Relaxed structures from a DFT study of S on Si's site at the coherent twin boundary on (111) in SiC (F-43m)

They can include metastable forms and reference structures, such as a clean host or a free molecule. Learned potentials proposed many of the starting structures, and made any amorphous part.

A guest at one site (C168SSi167), relaxed in r2SCAN:
336
Lattice="9.2414 -5.3355 0 0 10.671 0 0 0 35.2273" pbc="T T T"
C 4.631 -2.674 1.877
C 7.71 -2.673 1.882
C 0.009 -0.004 1.879
C 3.089 -0.005 1.877
C 6.171 -0.005 1.877
C 1.548 2.663 1.879
C 4.63 2.662 1.878
C 7.713 2.666 1.876
C 0.009 5.332 1.881
C 3.088 5.327 1.876
C 6.168 5.33 1.881
C 1.55 7.999 1.878
Si 6.17 -3.562 2.51
Si 1.55 -0.893 2.506
Si 4.631 -0.895 2.504
Si 7.711 -0.894 2.51
Si 0.01 1.773 2.511
Si 3.088 1.773 2.506
Si 6.175 1.775 2.501
Si 1.549 4.441 2.508
Si 4.628 4.439 2.508
Si 7.711 4.443 2.508
Si 0.011 7.112 2.508
Si 3.091 7.105 2.501
C 6.172 -3.563 4.399
C 1.552 -0.895 4.393
C 4.632 -0.895 4.387
C 7.713 -0.895 4.399
C 0.014 1.771 4.401
C 3.092 1.772 4.393
C 6.181 1.775 4.382
C 1.549 4.439 4.397
C 4.629 4.435 4.398
C 7.712 4.443 4.397
C 0.014 7.113 4.398
C 3.094 7.099 4.382
Si 7.713 -4.451 5.027
Si 6.168 -1.782 5.025
Si 1.558 0.879 5.028
Si 4.642 0.889 5.008
Si 7.715 0.886 5.022
Si 0.01 3.55 5.027
Si 3.087 3.546 5.024
Si 6.173 3.548 5.02
Si 1.554 6.219 5.02
Si 4.631 6.215 5.022
Si 0.013 8.892 5.024
Si 3.092 8.875 5.008
C 7.717 -4.452 6.922
C 6.167 -1.782 6.912
C 1.576 0.869 6.93
C 4.654 0.898 6.872
C 7.72 0.886 6.908
C 0.013 3.546 6.922
C 3.082 3.545 6.922
C 6.174 3.55 6.908
C 1.553 6.217 6.908
C 4.633 6.211 6.908
C 0.012 8.897 6.922
C 3.09 8.86 6.872
Si 7.703 -2.668 7.544
Si 0.031 0.007 7.532
Si 3.165 -0.048 7.539
Si 6.171 0 7.546
Si 1.55 2.638 7.532
Si 4.633 2.652 7.533
Si 7.715 2.665 7.538
Si 0.015 5.334 7.541
Si 3.09 5.326 7.538
Si 6.17 5.324 7.541
Si 1.56 8.001 7.533
Si 4.626 7.995 7.546
C 3.409 -0.189 9.29
C 7.694 -2.663 9.439
C 6.242 0.011 9.438
C 4.633 2.649 9.428
C 7.728 2.688 9.434
C 0.024 5.346 9.435
C 3.077 5.303 9.433
C 6.164 5.31 9.435
C 4.652 7.928 9.438
C 1.563 8.003 9.428
C 9.205 -5.285 9.477
C 1.479 2.674 9.477
Si 3.138 -1.795 10.023
Si 4.663 0.848 10.023
Si 6.153 -1.773 10.051
Si 9.193 -1.743 10.081
Si 7.74 0.903 10.061
Si 3.105 3.533 10.068
Si 6.17 3.545 10.058
Si 1.556 6.223 10.058
Si 4.629 6.185 10.061
Si 7.647 6.249 10.081
Si 0.033 8.883 10.067
S 1.341 1.005 10.156
C 3.075 -1.771 11.93
C 6.147 -1.77 11.946
C 4.612 0.891 11.93
C 3.07 3.558 11.946
C 6.153 3.559 11.946
C 9.235 3.566 11.946
C 1.535 6.231 11.946
C 9.216 -1.756 11.96
C 1.456 0.938 11.958
C 7.698 0.904 11.95
C 4.606 6.22 11.95
C 7.669 6.236 11.96
Si 9.172 -3.516 12.605
Si 4.606 -0.881 12.568
Si 7.677 -0.869 12.582
Si 3.09 1.789 12.557
Si 6.15 1.782 12.569
Si 9.235 1.783 12.578
Si 4.614 4.45 12.578
Si 1.527 4.457 12.576
Si 7.685 4.453 12.576
Si 3.072 7.122 12.569
Si 6.132 7.126 12.582
Si 1.536 9.769 12.557
C 1.526 -0.867 14.444
C 3.054 1.78 14.444
C 9.213 -3.541 14.478
C 4.606 -0.881 14.459
C 7.683 -0.877 14.468
C 6.145 1.786 14.459
C 9.23 1.789 14.462
C 1.527 4.455 14.461
C 4.606 4.451 14.462
C 7.687 4.453 14.461
C 3.067 7.124 14.459
C 6.141 7.124 14.468
Si 9.223 -5.324 15.089
Si 4.604 -2.657 15.092
Si 7.675 -2.653 15.103
Si 3.068 0.007 15.084
Si 6.143 0.01 15.092
Si 9.227 0.01 15.091
Si 1.521 2.679 15.088
Si 4.604 2.673 15.084
Si 7.686 2.675 15.089
Si 3.067 5.345 15.089
Si 6.146 5.343 15.091
Si 1.527 8.015 15.084
C 9.228 -5.328 16.975
C 4.606 -2.659 16.979
C 7.684 -2.657 16.984
C 3.066 0.009 16.972
C 6.146 0.009 16.979
C 9.228 0.009 16.977
C 1.527 2.676 16.975
C 4.603 2.673 16.971
C 7.687 2.675 16.975
C 3.067 5.344 16.975
C 6.147 5.343 16.977
C 1.527 8.016 16.971
Si 7.687 -4.438 17.606
Si 3.067 -1.769 17.604
Si 6.145 -1.769 17.61
Si 9.228 -1.77 17.606
Si 1.526 0.897 17.604
Si 4.606 0.897 17.604
Si 7.687 0.897 17.605
Si 3.066 3.565 17.603
Si 6.146 3.563 17.602
Si 9.227 3.565 17.603
Si 1.527 6.235 17.602
Si 4.607 6.233 17.605
C 7.689 -4.44 19.492
C 3.068 -1.771 19.491
C 6.148 -1.771 19.495
C 9.23 -1.771 19.492
C 1.528 0.896 19.49
C 4.608 0.896 19.491
C 7.689 0.896 19.492
C 3.069 3.564 19.49
C 6.148 3.563 19.49
C 9.229 3.564 19.49
C 1.529 6.233 19.49
C 4.609 6.232 19.492
Si 6.149 -3.55 20.121
Si 9.23 -3.55 20.12
Si 1.528 -0.882 20.12
Si 4.608 -0.882 20.121
Si 7.69 -0.883 20.121
Si 3.069 1.785 20.12
Si 6.149 1.785 20.12
Si 9.23 1.785 20.12
Si 1.529 4.454 20.119
Si 4.609 4.453 20.12
Si 7.689 4.452 20.119
Si 3.069 7.121 20.12
C 6.152 -3.552 22.007
C 9.232 -3.552 22.007
C 1.531 -0.884 22.006
C 4.611 -0.884 22.008
C 7.692 -0.884 22.007
C 3.071 1.784 22.006
C 6.151 1.784 22.006
C 9.232 1.784 22.006
C 1.531 4.452 22.006
C 4.611 4.451 22.006
C 7.692 4.451 22.006
C 3.071 7.12 22.006
Si 9.232 -5.331 22.635
Si 4.612 -2.663 22.635
Si 7.692 -2.663 22.635
Si 3.071 0.005 22.635
Si 6.152 0.005 22.635
Si 9.233 0.005 22.635
Si 1.531 2.673 22.635
Si 4.612 2.673 22.635
Si 7.692 2.673 22.635
Si 3.072 5.341 22.635
Si 6.152 5.34 22.635
Si 1.531 8.009 22.635
C 9.235 -5.332 24.521
C 4.614 -2.664 24.521
C 7.695 -2.664 24.521
C 3.074 0.004 24.521
C 6.154 0.004 24.521
C 9.235 0.004 24.521
C 1.534 2.672 24.521
C 4.614 2.671 24.521
C 7.695 2.671 24.521
C 3.074 5.339 24.521
C 6.155 5.339 24.521
C 1.534 8.007 24.521
Si 7.695 -4.443 25.154
Si 3.074 -1.775 25.154
Si 6.155 -1.775 25.154
Si 9.235 -1.775 25.154
Si 1.534 0.893 25.154
Si 4.615 0.893 25.154
Si 7.695 0.893 25.154
Si 3.075 3.561 25.154
Si 6.155 3.56 25.154
Si 9.235 3.56 25.154
Si 1.534 6.228 25.154
Si 4.615 6.228 25.154
C 7.698 -4.444 27.046
C 3.077 -1.777 27.046
C 6.158 -1.777 27.046
C 9.238 -1.776 27.046
C 1.537 0.891 27.046
C 4.618 0.891 27.046
C 7.698 0.891 27.046
C 3.077 3.559 27.046
C 6.158 3.559 27.046
C 9.238 3.559 27.046
C 1.537 6.227 27.046
C 4.618 6.227 27.046
Si 9.239 -5.334 27.673
Si 4.618 -2.666 27.673
Si 7.699 -2.666 27.673
Si 3.078 0.002 27.673
Si 6.158 0.002 27.673
Si 9.239 0.002 27.673
Si 1.538 2.67 27.673
Si 4.618 2.669 27.673
Si 7.699 2.67 27.673
Si 3.078 5.337 27.673
Si 6.158 5.337 27.673
Si 1.538 8.005 27.673
C 4.621 -2.668 29.559
C 7.701 -2.667 29.559
C 0 0 29.559
C 3.081 0 29.559
C 6.161 0 29.559
C 1.54 2.668 29.559
C 4.621 2.668 29.559
C 7.701 2.668 29.559
C 0 5.336 29.559
C 3.08 5.336 29.559
C 6.161 5.336 29.559
C 1.54 8.004 29.559
Si 6.161 -3.557 30.188
Si 1.541 -0.889 30.188
Si 4.621 -0.889 30.188
Si 7.702 -0.889 30.188
Si 0 1.779 30.189
Si 3.081 1.778 30.188
Si 6.161 1.779 30.188
Si 1.541 4.446 30.188
Si 4.621 4.446 30.188
Si 7.702 4.446 30.188
Si 0.001 7.114 30.188
Si 3.081 7.114 30.188
C 6.164 -3.559 32.075
C 1.544 -0.89 32.074
C 4.624 -0.891 32.075
C 7.704 -0.89 32.075
C 0.003 1.777 32.075
C 3.083 1.777 32.074
C 6.164 1.777 32.075
C 1.543 4.445 32.075
C 4.624 4.445 32.075
C 7.704 4.445 32.075
C 0.003 7.113 32.075
C 3.083 7.112 32.075
Si 7.704 -4.448 32.704
Si 3.084 -1.78 32.703
Si 6.165 -1.78 32.703
Si 1.544 0.888 32.704
Si 4.624 0.887 32.703
Si 7.705 0.888 32.703
Si 0.003 3.556 32.704
Si 3.084 3.555 32.703
Si 6.164 3.556 32.704
Si 1.544 6.223 32.704
Si 4.624 6.223 32.703
Si 0.004 8.891 32.703
C 7.707 -4.449 34.591
C 3.087 -1.782 34.59
C 6.168 -1.782 34.59
C 1.546 0.886 34.59
C 4.627 0.886 34.59
C 7.708 0.887 34.59
C 0.006 3.554 34.591
C 3.086 3.553 34.589
C 6.167 3.554 34.59
C 1.546 6.222 34.59
C 4.626 6.221 34.59
C 0.007 8.89 34.589
Si 4.628 -2.672 35.218
Si 7.708 -2.671 35.221
Si 0.006 -0.003 35.219
Si 3.087 -0.003 35.218
Si 6.168 -0.004 35.218
Si 1.546 2.664 35.219
Si 4.627 2.664 35.218
Si 7.709 2.666 35.217
Si 0.006 5.333 35.22
Si 3.087 5.33 35.217
Si 6.167 5.332 35.22
Si 1.547 8 35.218

A guest at one site (C168SSi167), relaxed in r2SCAN:
336
Lattice="9.2414 -5.3355 0 0 10.671 0 0 0 35.2273" pbc="T T T"
C 4.633 -2.661 1.881
C 7.719 -2.668 1.893
C 0.013 0.007 1.883
C 3.097 0.015 1.879
C 6.174 0.004 1.881
C 1.562 2.674 1.879
C 4.644 2.681 1.858
C 7.715 2.673 1.876
C 0.012 5.342 1.881
C 3.091 5.344 1.881
C 6.173 5.344 1.876
C 1.549 8.018 1.893
Si 6.169 -3.555 2.511
Si 1.563 -0.864 2.484
Si 4.63 -0.881 2.509
Si 7.714 -0.885 2.508
Si 0.034 1.785 2.484
Si 3.11 1.795 2.537
Si 6.171 1.787 2.507
Si 1.553 4.449 2.509
Si 4.634 4.45 2.507
Si 7.703 4.447 2.505
Si 0.006 7.119 2.511
Si 3.091 7.122 2.508
C 6.151 -3.551 4.399
C 9.197 -3.563 4.399
C 4.631 -0.879 4.395
C 7.713 -0.906 4.396
C 3.177 1.834 4.355
C 6.187 1.77 4.395
C 1.554 4.449 4.395
C 7.686 4.437 4.388
C 4.627 4.472 4.395
C 0 7.101 4.399
C 3.072 7.132 4.396
C 1.513 9.745 4.399
Si 3.113 -1.768 5.027
Si 6.163 -1.778 5.022
Si 4.607 0.917 4.999
Si 7.705 0.88 5.021
Si 3.098 3.531 4.999
Si 6.148 3.549 5.013
Si 9.197 3.534 5.04
Si 0.026 3.579 5.027
Si 1.543 6.226 5.022
Si 4.615 6.232 5.021
Si 7.66 6.197 5.04
S 1.097 0.633 5.2
C 6.156 -1.782 6.909
C 9.239 -1.787 6.906
C 1.505 0.868 6.94
C 4.62 0.888 6.9
C 7.696 0.878 6.91
C 9.226 3.535 6.921
C 3.08 3.556 6.9
C 6.153 3.552 6.908
C 1.536 6.221 6.909
C 4.609 6.225 6.91
C 7.675 6.221 6.921
C 3.072 8.893 6.906
Si 7.688 -2.674 7.544
Si 3.103 -0.006 7.527
Si 6.154 -0.004 7.536
Si 9.237 -0.002 7.541
Si 1.547 2.69 7.527
Si 4.612 2.662 7.535
Si 7.685 2.652 7.547
Si 3.074 5.331 7.536
Si 6.139 5.329 7.547
Si 1.529 7.994 7.544
Si 4.617 7.999 7.541
Si 9.189 5.305 7.556
C 7.691 -2.675 9.435
C 3.062 -0.002 9.419
C 6.149 -0.007 9.432
C 9.232 -0.008 9.433
C 1.53 2.652 9.419
C 4.611 2.662 9.431
C 7.688 2.658 9.438
C 3.069 5.328 9.432
C 6.146 5.328 9.438
C 9.219 5.322 9.444
C 1.53 7.997 9.435
C 4.61 7.998 9.433
Si 6.15 -1.783 10.06
Si 9.231 -1.787 10.056
Si 1.522 0.878 10.056
Si 4.61 0.886 10.055
Si 7.689 0.88 10.061
Si 3.072 3.548 10.055
Si 6.149 3.549 10.062
Si 9.227 3.546 10.066
Si 1.531 6.217 10.06
Si 4.607 6.218 10.061
Si 7.685 6.217 10.066
Si 3.069 8.887 10.056
C 6.152 -1.785 11.946
C 9.234 -1.786 11.944
C 1.53 0.883 11.943
C 4.61 0.882 11.942
C 7.692 0.882 11.947
C 3.07 3.55 11.942
C 6.151 3.55 11.948
C 1.531 6.219 11.946
C 4.61 6.22 11.947
C 3.071 8.889 11.944
C 9.231 3.549 11.95
C 7.69 6.219 11.95
Si 9.232 -3.563 12.575
Si 4.612 -0.895 12.574
Si 7.693 -0.896 12.574
Si 3.071 1.772 12.572
Si 6.151 1.772 12.574
Si 9.232 1.771 12.577
Si 1.532 4.44 12.574
Si 4.611 4.44 12.574
Si 7.691 4.44 12.577
Si 3.071 7.109 12.574
Si 6.15 7.109 12.577
Si 1.531 9.776 12.575
C 9.235 -3.562 14.461
C 4.614 -0.894 14.461
C 7.695 -0.895 14.461
C 3.073 1.774 14.46
C 6.153 1.773 14.461
C 9.234 1.773 14.463
C 1.534 4.441 14.461
C 4.613 4.441 14.461
C 7.694 4.441 14.463
C 3.073 7.11 14.461
C 6.153 7.11 14.463
C 1.533 9.777 14.461
Si 7.695 -2.673 15.09
Si 3.074 -0.004 15.09
Si 6.155 -0.005 15.09
Si 9.235 -0.005 15.09
Si 1.534 2.663 15.09
Si 4.614 2.663 15.089
Si 7.694 2.663 15.09
Si 3.074 5.331 15.09
Si 6.154 5.331 15.09
Si 9.235 5.331 15.09
Si 1.533 7.999 15.09
Si 4.614 7.999 15.09
C 7.697 -2.671 16.977
C 3.076 -0.003 16.977
C 6.157 -0.004 16.977
C 9.237 -0.004 16.977
C 1.536 2.664 16.977
C 4.616 2.664 16.976
C 7.697 2.664 16.977
C 3.076 5.333 16.977
C 6.156 5.332 16.977
C 9.237 5.332 16.977
C 1.536 8 16.977
C 4.616 8 16.977
Si 6.157 -1.782 17.605
Si 9.238 -1.782 17.605
Si 1.536 0.886 17.605
Si 4.617 0.886 17.605
Si 7.697 0.886 17.605
Si 3.077 3.554 17.605
Si 6.157 3.554 17.605
Si 9.237 3.554 17.605
Si 1.536 6.222 17.605
Si 4.617 6.222 17.605
Si 7.697 6.222 17.605
Si 3.076 8.89 17.605
C 6.159 -1.78 19.492
C 9.24 -1.78 19.492
C 1.539 0.888 19.492
C 4.619 0.888 19.492
C 7.699 0.887 19.492
C 3.079 3.555 19.492
C 6.159 3.555 19.492
C 9.24 3.555 19.492
C 1.539 6.223 19.492
C 4.619 6.223 19.492
C 7.699 6.223 19.492
C 3.079 8.891 19.492
Si 9.24 -3.559 20.121
Si 4.619 -0.891 20.121
Si 7.7 -0.891 20.121
Si 3.079 1.777 20.121
Si 6.16 1.777 20.121
Si 9.24 1.777 20.121
Si 1.539 4.445 20.121
Si 4.619 4.445 20.121
Si 7.7 4.445 20.121
Si 3.079 7.113 20.121
Si 6.16 7.113 20.121
Si 1.539 9.78 20.121
C 6.162 -3.557 22.008
C 1.541 -0.889 22.008
C 4.622 -0.889 22.008
C 7.702 -0.889 22.008
C 0.001 1.778 22.008
C 3.081 1.778 22.008
C 6.162 1.778 22.008
C 1.541 4.446 22.008
C 4.622 4.446 22.008
C 7.702 4.446 22.008
C 0.001 7.114 22.008
C 3.081 7.114 22.008
Si 4.622 -2.668 22.636
Si 7.703 -2.668 22.636
Si 0.001 0 22.636
Si 3.082 0 22.636
Si 6.162 0 22.636
Si 1.542 2.668 22.636
Si 4.622 2.668 22.636
Si 7.702 2.668 22.636
Si 0.001 5.336 22.636
Si 3.082 5.336 22.636
Si 6.162 5.336 22.636
Si 1.542 8.003 22.636
C 4.624 -2.666 24.522
C 7.705 -2.666 24.522
C 0.004 0.001 24.522
C 3.084 0.001 24.522
C 6.165 0.001 24.522
C 1.544 2.669 24.522
C 4.624 2.669 24.522
C 7.705 2.669 24.522
C 0.004 5.337 24.522
C 3.084 5.337 24.522
C 6.165 5.337 24.522
C 1.544 8.005 24.522
Si 7.705 -4.445 25.155
Si 3.084 -1.777 25.155
Si 6.165 -1.777 25.155
Si 1.544 0.891 25.155
Si 4.625 0.891 25.155
Si 7.705 0.891 25.155
Si 0.004 3.559 25.155
Si 3.084 3.559 25.155
Si 6.165 3.559 25.155
Si 1.544 6.226 25.155
Si 4.625 6.226 25.155
Si 0.004 8.894 25.155
C 7.708 -4.443 27.047
C 3.087 -1.775 27.047
C 6.167 -1.776 27.047
C 1.547 0.893 27.047
C 4.627 0.892 27.047
C 7.708 0.892 27.047
C 0.006 3.56 27.047
C 3.087 3.56 27.047
C 6.167 3.56 27.047
C 1.546 6.228 27.047
C 4.627 6.228 27.047
C 0.007 8.896 27.047
Si 4.627 -2.665 27.674
Si 7.708 -2.665 27.674
Si 0.007 0.004 27.673
Si 3.088 0.003 27.674
Si 6.168 0.003 27.674
Si 1.547 2.671 27.674
Si 4.628 2.671 27.674
Si 7.708 2.671 27.674
Si 0.007 5.339 27.674
Si 3.087 5.339 27.674
Si 6.168 5.339 27.674
Si 1.547 8.007 27.674
C 4.63 -2.663 29.561
C 7.71 -2.663 29.561
C 0.01 0.005 29.56
C 3.09 0.005 29.561
C 6.17 0.004 29.56
C 1.549 2.673 29.561
C 4.63 2.672 29.56
C 7.71 2.673 29.56
C 0.009 5.34 29.561
C 3.089 5.34 29.56
C 6.17 5.34 29.56
C 1.549 8.008 29.561
Si 6.17 -3.552 30.189
Si 1.55 -0.884 30.189
Si 4.63 -0.885 30.19
Si 7.71 -0.885 30.19
Si 0.01 1.784 30.189
Si 3.09 1.784 30.189
Si 6.171 1.783 30.188
Si 1.549 4.452 30.19
Si 4.63 4.451 30.188
Si 7.712 4.452 30.187
Si 0.009 7.119 30.189
Si 3.09 7.119 30.19
C 6.172 -3.551 32.077
C 1.552 -0.883 32.076
C 4.633 -0.884 32.078
C 7.712 -0.884 32.077
C 0.012 1.785 32.076
C 3.092 1.785 32.076
C 6.173 1.785 32.074
C 1.551 4.453 32.078
C 4.632 4.453 32.074
C 7.714 4.453 32.073
C 0.011 7.12 32.077
C 3.091 7.12 32.077
Si 7.714 -4.44 32.703
Si 3.092 -1.772 32.706
Si 6.173 -1.773 32.707
Si 1.553 0.896 32.704
Si 4.633 0.895 32.704
Si 7.712 0.895 32.704
Si 0.012 3.563 32.706
Si 3.093 3.564 32.704
Si 6.175 3.564 32.7
Si 1.551 6.232 32.707
Si 4.632 6.23 32.704
Si 0.012 8.899 32.703
C 7.715 -4.439 34.592
C 3.093 -1.77 34.594
C 6.176 -1.774 34.596
C 1.554 0.897 34.591
C 4.636 0.897 34.589
C 7.714 0.896 34.591
C 0.014 3.563 34.594
C 3.095 3.566 34.589
C 6.179 3.567 34.582
C 1.552 6.234 34.596
C 4.633 6.232 34.591
C 0.014 8.901 34.592
Si 4.633 -2.662 35.221
Si 7.717 -2.663 35.223
Si 0.014 0.008 35.215
Si 3.097 0.012 35.22
Si 6.174 0.007 35.221
Si 1.559 2.675 35.22
Si 4.64 2.678 35.215
Si 7.714 2.675 35.217
Si 0.012 5.343 35.221
Si 3.093 5.342 35.221
Si 6.174 5.342 35.217
Si 1.552 8.014 35.223
